Relaxed structures: Fm-3m TiN(100) on Pnma SrSnO3(101)

8 cells of TiN(100) on 1 of SrSnO3(101), with [010] along [010]; the film is strained by −4.5% and −4.5% in the plane and +1.7% along its normal. The learned potential PET-MAD placed the film on the substrate, for up to three pairs of terminations. DFT then relaxed up to 6 Å on each side of the interface, with the rest of the substrate held and the rest of the film rigid, and the same atoms of each slab alone.

The interface (48 N, 60 O, 20 Sn, 20 Sr and 48 Ti atoms), relaxed in r2SCAN+rVV10:
196
Lattice="8.081 0 0 0 8.0872 0 0 0 44.8" pbc="T T F"
O 0.258 4.17 6.726
O 3.778 4.174 6.728
O 4.309 7.912 6.713
O 7.806 7.91 6.714
Sr 6.062 1.773 6.814
Sr 6.06 6.12 6.846
Sr 2.023 2.265 6.934
Sr 2.019 6.069 6.97
O 2.019 0.289 8.434
O 4.381 2.014 8.559
O 7.738 2.013 8.558
O 6.059 4.418 8.588
Sn 4.045 4.041 8.742
Sn 8.075 4.04 8.741
Sn 0.012 8.077 8.731
Sn 4.026 8.078 8.731
O 2.019 3.67 8.998
O 0.346 6.059 8.986
O 3.693 6.06 8.985
O 6.06 7.787 9.035
Sr 6.059 1.936 10.662
Sr 6.061 5.927 10.721
O 0.281 0.242 10.762
O 3.758 0.243 10.762
O 4.326 3.792 10.771
O 7.793 3.792 10.771
Sr 2.019 2.088 10.917
Sr 2.019 6.191 10.879
O 2.02 4.261 12.47
O 4.323 6.065 12.525
O 7.799 6.065 12.525
O 6.061 0.317 12.57
Sn 0 4.042 12.789
Sn 4.04 4.042 12.789
Sn 0 8.086 12.789
Sn 4.04 8.086 12.789
O 2.02 7.767 13.008
O 0.282 2.019 13.053
O 3.758 2.019 13.053
O 6.061 3.823 13.108
Sr 6.061 1.895 14.727
Sr 6.061 5.98 14.686
O 0.282 4.306 14.81
O 3.758 4.306 14.81
O 4.323 7.822 14.812
O 7.799 7.822 14.812
Sr 2.02 2.146 14.895
Sr 2.02 6.148 14.936
O 2.02 0.218 16.514
O 4.323 2.022 16.569
O 7.799 2.022 16.569
O 6.061 4.361 16.614
Sn 0 4.043 16.833
Sn 4.04 4.043 16.833
Sn 0 8.086 16.833
Sn 4.04 8.086 16.833
O 2.02 3.724 17.052
O 0.282 6.063 17.097
O 3.758 6.063 17.097
O 6.061 7.867 17.152
Sr 6.061 1.937 18.73
Sr 6.061 5.939 18.771
O 0.282 0.263 18.854
O 3.758 0.263 18.854
O 4.323 3.779 18.856
O 7.799 3.779 18.856
Sr 2.02 6.19 18.939
Sr 2.02 2.105 18.98
O 2.021 4.314 20.594
O 6.061 0.388 20.711
O 4.375 6.07 20.672
O 7.747 6.07 20.671
Sn 0 0.01 20.863
Sn 4.041 0.01 20.863
Sn 4.048 4.035 20.866
Sn 8.075 4.035 20.866
O 2.021 7.736 21.125
O 0.327 2.023 21.175
O 3.715 2.023 21.174
O 6.062 3.789 21.257
Sr 6.062 5.978 22.816
Sr 6.063 1.896 22.907
O 0.25 4.278 22.9
O 3.793 4.277 22.901
O 4.297 7.894 22.901
O 7.827 7.893 22.901
Sr 2.022 2.085 23.043
Sr 2.022 6.098 23.024
O 2.023 0.026 24.889
O 4.064 2.026 24.927
O 8.063 2.026 24.927
Sn 0.002 4.06 24.885
Sn 4.043 4.06 24.885
O 6.063 4.083 24.918
Sn 4.063 8.076 24.89
Sn 8.064 8.076 24.889
O 2.023 4.011 25.137
O 0.044 6.07 25.145
O 4.002 6.07 25.145
O 6.063 0.005 25.166
N 0.008 0.009 27.134
N 4.039 0.009 27.134
N 4.048 4.048 27.131
N 8.08 4.048 27.131
Ti 2.023 0.008 27.299
Ti 6.064 0.005 27.279
Ti 0.001 2.029 27.286
N 2.024 2.024 27.309
Ti 4.046 2.029 27.286
N 6.064 2.033 27.313
Ti 2.023 4.046 27.271
Ti 6.064 4.055 27.293
Ti 0.007 6.071 27.278
N 2.024 6.073 27.341
Ti 4.04 6.071 27.277
N 6.064 6.071 27.339
Ti 0.002 0.006 29.333
Ti 4.046 0.006 29.334
Ti 0.005 4.052 29.33
Ti 4.043 4.052 29.329
N 2.024 0.007 29.418
N 6.064 0.008 29.431
N 0.004 2.029 29.416
N 4.044 2.029 29.416
N 2.024 4.05 29.427
N 6.064 4.051 29.418
N 0.004 6.072 29.429
N 4.044 6.072 29.429
Ti 2.024 2.029 29.483
Ti 6.064 2.029 29.484
Ti 2.024 6.071 29.497
Ti 6.064 6.073 29.497
N 0.003 0.008 31.582
Ti 2.024 0.008 31.595
N 4.045 0.008 31.582
Ti 6.064 0.008 31.597
Ti 0.004 2.03 31.595
N 2.024 2.029 31.629
Ti 4.044 2.03 31.595
N 6.064 2.03 31.63
N 0.004 4.051 31.581
Ti 2.024 4.05 31.599
N 4.044 4.051 31.581
Ti 6.064 4.051 31.596
Ti 0.004 6.072 31.599
N 2.024 6.073 31.636
Ti 4.044 6.073 31.599
N 6.064 6.073 31.636
Ti 0.004 0.008 33.788
N 2.025 0.007 33.76
Ti 4.044 0.008 33.788
N 6.065 0.007 33.76
N 0.005 2.029 33.76
Ti 2.024 2.03 33.788
N 4.045 2.029 33.76
Ti 6.065 2.03 33.788
Ti 0.004 4.051 33.788
N 2.025 4.051 33.76
Ti 4.044 4.051 33.788
N 6.065 4.051 33.76
N 0.005 6.072 33.76
Ti 2.024 6.073 33.788
N 4.045 6.072 33.76
Ti 6.065 6.073 33.788
N 0.002 0.005 35.919
Ti 2.021 0.005 35.901
N 4.043 0.005 35.919
Ti 6.062 0.005 35.901
Ti 0.001 2.027 35.901
N 2.023 2.027 35.919
Ti 4.042 2.027 35.901
N 6.063 2.027 35.919
N 0.002 4.049 35.919
Ti 2.021 4.049 35.901
N 4.043 4.049 35.919
Ti 6.062 4.049 35.901
Ti 0.001 6.071 35.901
N 2.023 6.071 35.919
Ti 4.042 6.071 35.901
N 6.063 6.071 35.919
Ti 0.003 0.006 37.943
Ti 4.043 0.006 37.943
Ti 2.023 2.028 37.943
Ti 6.064 2.028 37.943
Ti 0.003 4.05 37.943
Ti 4.043 4.05 37.943
Ti 2.023 6.071 37.943
Ti 6.064 6.071 37.943
N 2.024 0.008 38.179
N 6.064 0.008 38.179
N 0.003 2.029 38.179
N 4.044 2.029 38.179
N 2.024 4.051 38.179
N 6.064 4.051 38.179
N 0.003 6.073 38.179
N 4.044 6.073 38.179

The strained slab of Fm-3m TiN(100) alone (48 N and 48 Ti atoms), relaxed in r2SCAN+rVV10:
96
Lattice="8.081 0 0 0 8.0872 0 0 0 24" pbc="T T F"
N 0.007 0.013 6.458
N 4.047 0.013 6.458
N 2.027 2.035 6.458
N 6.067 2.035 6.458
N 0.007 4.056 6.458
N 4.047 4.056 6.458
N 2.027 6.078 6.458
N 6.067 6.078 6.458
Ti 2.027 0.013 6.641
Ti 6.067 0.013 6.641
Ti 0.007 2.035 6.641
Ti 4.047 2.035 6.641
Ti 2.027 4.057 6.641
Ti 6.067 4.057 6.641
Ti 0.007 6.078 6.641
Ti 4.047 6.079 6.641
Ti 0.007 0.013 8.68
N 2.027 0.013 8.731
Ti 4.047 0.013 8.68
N 6.067 0.013 8.731
N 0.007 2.035 8.731
Ti 2.027 2.035 8.68
N 4.047 2.035 8.731
Ti 6.067 2.035 8.68
Ti 0.007 4.057 8.68
N 2.027 4.057 8.731
Ti 4.047 4.057 8.68
N 6.067 4.057 8.731
N 0.007 6.079 8.731
Ti 2.027 6.079 8.68
N 4.047 6.079 8.731
Ti 6.067 6.079 8.68
N 0.007 0.013 10.884
Ti 2.027 0.013 10.926
N 4.047 0.013 10.884
Ti 6.067 0.013 10.926
Ti 0.007 2.035 10.926
N 2.027 2.035 10.884
Ti 4.047 2.035 10.926
N 6.067 2.035 10.884
N 0.007 4.057 10.884
Ti 2.027 4.056 10.926
N 4.047 4.057 10.884
Ti 6.067 4.056 10.926
Ti 0.007 6.078 10.926
N 2.027 6.079 10.884
Ti 4.047 6.078 10.926
N 6.067 6.079 10.884
Ti 0.007 0.013 13.091
N 2.027 0.012 13.062
Ti 4.047 0.013 13.091
N 6.068 0.012 13.062
N 0.007 2.034 13.062
Ti 2.027 2.035 13.091
N 4.048 2.034 13.062
Ti 6.067 2.035 13.091
Ti 0.007 4.057 13.091
N 2.027 4.056 13.062
Ti 4.047 4.057 13.091
N 6.068 4.056 13.062
N 0.007 6.078 13.062
Ti 2.027 6.079 13.091
N 4.048 6.078 13.062
Ti 6.067 6.079 13.091
N 0.005 0.011 15.221
Ti 2.024 0.011 15.203
N 4.046 0.011 15.221
Ti 6.064 0.011 15.203
Ti 0.004 2.032 15.203
N 2.025 2.032 15.221
Ti 4.044 2.032 15.203
N 6.066 2.032 15.221
N 0.005 4.054 15.221
Ti 2.024 4.054 15.203
N 4.046 4.054 15.221
Ti 6.064 4.054 15.203
Ti 0.004 6.076 15.203
N 2.025 6.076 15.221
Ti 4.044 6.076 15.203
N 6.066 6.076 15.221
Ti 0.006 0.011 17.245
Ti 4.046 0.011 17.245
Ti 2.026 2.033 17.245
Ti 6.066 2.033 17.245
Ti 0.006 4.055 17.245
Ti 4.046 4.055 17.245
Ti 2.026 6.077 17.245
Ti 6.066 6.077 17.245
N 2.026 0.013 17.482
N 6.067 0.013 17.482
N 0.006 2.035 17.482
N 4.046 2.035 17.482
N 2.026 4.056 17.482
N 6.067 4.056 17.482
N 0.006 6.078 17.482
N 4.046 6.078 17.482

The interface (48 N, 60 O, 20 Sn, 20 Sr and 48 Ti atoms), relaxed in r2SCAN+rVV10:
196
Lattice="8.081 0 0 0 8.0872 0 0 0 44.8" pbc="T T F"
O 2.021 4.261 6.544
O 6.061 0.307 6.598
O 4.309 6.067 6.609
O 7.816 6.067 6.609
Sn 0.033 4.073 6.819
Sn 4.007 4.073 6.82
Sn 4.062 8.065 6.824
Sn 8.059 8.065 6.824
O 0.168 2.026 7.01
O 3.878 2.026 7.013
O 6.061 3.88 7.021
O 2.02 7.936 7.005
Sr 6.06 5.993 8.639
Sr 6.062 1.93 8.666
Sr 2.019 2.12 8.806
O 0.27 4.277 8.816
O 3.769 4.28 8.816
O 4.308 7.83 8.818
O 7.811 7.834 8.818
Sr 2.02 6.144 8.853
O 2.02 0.226 10.49
O 4.337 2.021 10.561
O 7.784 2.02 10.56
O 6.061 4.379 10.602
Sn 0.002 0.001 10.829
Sn 4.039 0.001 10.829
Sn 0 4.037 10.83
Sn 4.04 4.037 10.831
O 2.02 3.704 11.037
O 0.282 6.062 11.086
O 3.758 6.062 11.086
O 6.061 7.866 11.141
Sr 6.061 1.936 12.719
O 0.282 0.262 12.843
O 3.758 0.262 12.843
O 4.323 3.778 12.845
O 7.799 3.778 12.845
Sr 6.061 5.938 12.761
Sr 2.02 6.189 12.928
Sr 2.02 2.104 12.969
O 2.02 4.261 14.547
O 6.061 0.317 14.647
O 4.323 6.065 14.602
O 7.799 6.065 14.602
Sn 0 4.042 14.866
Sn 4.04 4.042 14.866
Sn 0 8.086 14.866
Sn 4.04 8.086 14.866
O 0.282 2.019 15.13
O 3.758 2.019 15.13
O 2.02 7.767 15.085
O 6.061 3.823 15.185
Sr 6.061 1.895 16.804
Sr 6.061 5.98 16.763
O 0.282 4.306 16.887
O 3.758 4.306 16.887
O 4.323 7.822 16.889
O 7.799 7.822 16.889
Sr 2.02 2.146 16.972
Sr 2.02 6.148 17.013
O 2.02 0.218 18.591
O 4.323 2.022 18.646
O 7.799 2.022 18.646
O 6.061 4.361 18.691
Sn 0 4.043 18.91
Sn 4.04 4.043 18.91
Sn 0 8.086 18.91
Sn 4.04 8.086 18.91
O 2.02 3.724 19.129
O 0.282 6.063 19.174
O 3.758 6.063 19.174
O 6.061 7.867 19.229
Sr 6.061 1.929 20.746
Sr 6.061 5.934 20.829
O 0.28 0.244 20.946
O 3.763 0.244 20.946
Sr 2.021 2.09 20.979
O 4.315 3.814 20.956
O 7.808 3.814 20.956
Sr 2.021 6.162 20.972
O 6.062 0.287 22.915
O 2.022 4.287 22.881
O 4.291 6.08 22.929
O 7.833 6.08 22.93
Sn 0.013 0.025 22.981
Sn 4.03 0.025 22.982
Sn 4.072 4.033 23
Sn 8.053 4.034 23
O 0.219 2.036 23.296
O 3.824 2.036 23.298
O 2.022 7.871 23.289
O 6.062 3.89 23.41
Sr 6.061 1.906 24.834
Sr 2.023 5.978 24.843
Sr 6.061 6.077 24.795
Sr 2.02 2.007 24.914
O 0.168 4.199 25.338
O 3.883 4.201 25.338
O 4.184 8.032 25.331
O 7.947 8.034 25.329
Ti 4.07 0.019 27.198
Ti 8.062 0.019 27.197
Ti 0.026 4.108 27.193
Ti 4.025 4.108 27.193
N 2.026 0.045 27.622
N 0.008 2.067 27.625
N 4.044 2.067 27.624
N 6.067 4.095 27.622
N 6.067 0.045 27.696
N 2.026 4.093 27.705
N 0.007 6.11 27.696
N 4.045 6.11 27.697
Ti 2.026 2.061 27.933
Ti 6.067 2.081 27.915
Ti 2.026 6.122 27.942
Ti 6.067 6.102 27.935
N 0.007 0.048 29.87
N 4.045 0.048 29.869
Ti 6.067 0.051 29.929
Ti 0.005 2.068 29.939
N 2.026 2.067 29.881
Ti 4.048 2.068 29.939
N 6.067 2.072 29.869
N 0.005 4.09 29.871
Ti 2.026 4.087 29.93
N 4.048 4.09 29.871
Ti 0.005 6.113 29.944
N 2.026 6.115 29.891
Ti 4.047 6.112 29.944
N 6.067 6.11 29.886
Ti 2.026 0.051 29.957
Ti 6.067 4.087 29.953
Ti 2.026 2.067 31.988
Ti 6.067 2.07 31.986
Ti 2.026 6.114 32.005
Ti 6.067 6.111 32.005
Ti 0.004 0.043 32.054
N 2.026 0.049 32.098
Ti 4.049 0.043 32.053
N 6.067 0.049 32.099
N 0.006 2.069 32.093
N 4.047 2.069 32.093
Ti 0.008 4.094 32.055
N 2.026 4.089 32.1
Ti 4.045 4.094 32.054
N 6.067 4.089 32.097
N 0.006 6.112 32.103
N 4.047 6.112 32.103
N 0.007 0.047 34.219
Ti 2.026 0.047 34.247
N 4.048 0.047 34.219
Ti 6.067 0.047 34.247
Ti 0.006 2.069 34.247
N 2.027 2.068 34.219
Ti 4.047 2.069 34.247
N 6.068 2.068 34.219
N 0.007 4.09 34.219
Ti 2.026 4.091 34.247
N 4.048 4.09 34.219
Ti 6.067 4.091 34.247
Ti 0.006 6.113 34.247
N 2.027 6.112 34.219
Ti 4.047 6.113 34.247
N 6.068 6.112 34.219
Ti 0.004 0.045 36.36
N 2.025 0.045 36.378
Ti 4.044 0.045 36.36
N 6.066 0.045 36.378
N 0.005 2.067 36.378
Ti 2.024 2.067 36.36
N 4.045 2.067 36.378
Ti 6.064 2.067 36.36
Ti 0.004 4.088 36.36
N 2.025 4.088 36.378
Ti 4.044 4.088 36.36
N 6.066 4.088 36.378
N 0.005 6.11 36.378
Ti 2.024 6.11 36.36
N 4.045 6.11 36.378
Ti 6.064 6.11 36.36
Ti 2.026 0.045 38.402
Ti 6.066 0.045 38.402
Ti 0.005 2.067 38.402
Ti 4.046 2.067 38.402
Ti 2.026 4.089 38.402
Ti 6.066 4.089 38.402
Ti 0.005 6.111 38.402
Ti 4.046 6.111 38.402
N 0.006 0.047 38.639
N 4.046 0.047 38.639
N 2.026 2.069 38.639
N 6.067 2.069 38.639
N 0.006 4.091 38.639
N 4.046 4.091 38.639
N 2.026 6.112 38.639
N 6.067 6.112 38.639
